Relaxed surfaces of CaAs2AgZn (P3m1)

Miller indices refer to the conventional cell with roughly a = 4.2 Å, c = 7.0 Å. A slab's termination, or an adsorbate's site, needn't be the most stable one. Unless it was free, the lattice is the bulk crystal's, which may come from another functional.

A (0001) slab (1 Ag, 2 As, 1 Ca and 1 Zn atoms), relaxed in RPBE with the first atom held:
5
Lattice="4.2912 0 0 -2.1456 3.7163 0 0 0 20.3856" pbc="T T F"
Ca 0 0 10.173
Ag 0 2.478 7.625
As 2.146 1.239 8.252
As 0 2.478 12.197
Zn 2.146 1.239 12.534

A (0001) slab with H added as an adsorbate (3 Ag, 6 As, 3 Ca, 1 H and 3 Zn atoms), relaxed in RPBE with the first 9 atoms held:
16
Lattice="0 7.4325 0 -6.4367 3.7163 0 0 0 20.3856" pbc="T T F"
Zn -2.146 1.239 6.602
Zn -4.291 4.955 6.602
Zn 0 4.955 6.602
As -4.291 2.478 6.938
As 0 2.478 6.938
As -2.146 6.194 6.938
Ca 0 0 8.963
Ca -2.146 3.716 8.963
Ca -4.291 7.433 8.963
As -0.001 4.955 10.74
As -2.146 8.671 10.74
As -4.285 4.958 11.158
Ag -0.078 2.522 11.353
Ag -2.06 6.243 11.368
Ag -4.292 9.82 11.353
H -4.293 4.954 12.693

A (0001) slab with H added as an adsorbate (3 Ag, 6 As, 3 Ca, 1 H and 3 Zn atoms), relaxed in RPBE with the first 9 atoms held:
16
Lattice="0 7.4325 0 -6.4367 3.7163 0 0 0 20.3856" pbc="T T F"
Ag -4.291 2.478 6.375
Ag 0 2.478 6.375
Ag -2.146 6.194 6.375
As -2.146 1.239 7.002
As -4.291 4.955 7.002
As 0 4.955 7.002
Ca 0 0 8.923
Ca -2.146 3.716 8.923
Ca -4.291 7.433 8.923
As -4.292 2.478 11.059
As -0.001 2.478 11.059
Zn -2.147 1.338 11.311
Zn -4.378 4.907 11.311
As -2.146 6.194 11.274
Zn -6.352 8.622 11.309
H -2.146 6.194 12.805

A (0001) slab with Cl added as an adsorbate (3 Ag, 6 As, 3 Ca, 1 Cl and 3 Zn atoms), relaxed in RPBE with the first 9 atoms held:
16
Lattice="0 7.4325 0 -6.4367 3.7163 0 0 0 20.3856" pbc="T T F"
Zn -2.146 1.239 6.602
Zn -4.291 4.955 6.602
Zn 0 4.955 6.602
As -4.291 2.478 6.938
As 0 2.478 6.938
As -2.146 6.194 6.938
Ca 0 0 8.963
Ca -2.146 3.716 8.963
Ca -4.291 7.433 8.963
As -4.294 4.956 10.697
As -6.434 8.672 10.697
Ag -4.316 2.495 11.374
Ag -6.412 6.211 11.374
Ag -2.146 6.161 11.363
As -2.146 8.67 11.875
Cl -2.146 8.668 14.116

A (0001) slab with Cl added as an adsorbate (3 Ag, 6 As, 3 Ca, 1 Cl and 3 Zn atoms), relaxed in RPBE with the first 9 atoms held:
16
Lattice="0 7.4325 0 -6.4367 3.7163 0 0 0 20.3856" pbc="T T F"
Zn -2.146 1.239 6.602
Zn -4.291 4.955 6.602
Zn 0 4.955 6.602
As -4.291 2.478 6.938
As 0 2.478 6.938
As -2.146 6.194 6.938
Ca 0 0 8.963
Ca -2.146 3.716 8.963
Ca -4.291 7.433 8.963
As -2.427 1.401 10.976
As 0 4.63 10.976
As -4.01 5.117 10.976
Ag 0 2.209 11.743
Ag -4.524 2.612 11.743
Ag -1.913 6.328 11.743
Cl 0 0 13.27

A (0001) slab with Cl added as an adsorbate (3 Ag, 6 As, 3 Ca, 1 Cl and 3 Zn atoms), relaxed in RPBE with the first 9 atoms held:
16
Lattice="0 7.4325 0 -6.4367 3.7163 0 0 0 20.3856" pbc="T T F"
Ag -4.291 2.478 6.375
Ag 0 2.478 6.375
Ag -2.146 6.194 6.375
As -2.146 1.239 7.002
As -4.291 4.955 7.002
As 0 4.955 7.002
Ca 0 0 8.923
Ca -2.146 3.716 8.923
Ca -4.291 7.433 8.923
As -4.278 2.47 10.83
As -0.013 2.47 10.83
As -2.146 6.209 10.83
Zn -4.291 4.955 11.243
Zn 0 4.955 11.243
Zn -2.155 1.244 11.814
Cl -2.129 1.229 14.006

A (0001) slab (3 Ag, 6 As, 3 Ca and 3 Zn atoms), relaxed in RPBE with the first 9 atoms held:
15
Lattice="0 7.4325 0 -6.4367 3.7163 0 0 0 20.3856" pbc="T T F"
Zn -2.146 1.239 6.602
Zn -4.291 4.955 6.602
Zn 0 4.955 6.602
As -4.291 2.478 6.938
As 0 2.478 6.938
As -2.146 6.194 6.938
Ca 0 0 8.963
Ca -2.146 3.716 8.963
Ca -4.291 7.433 8.963
As -4.292 4.954 10.874
As 0.001 4.954 10.874
As -2.146 8.669 10.86
Ag -4.285 2.474 11.503
Ag -0.006 2.474 11.503
Ag -2.146 6.198 11.504
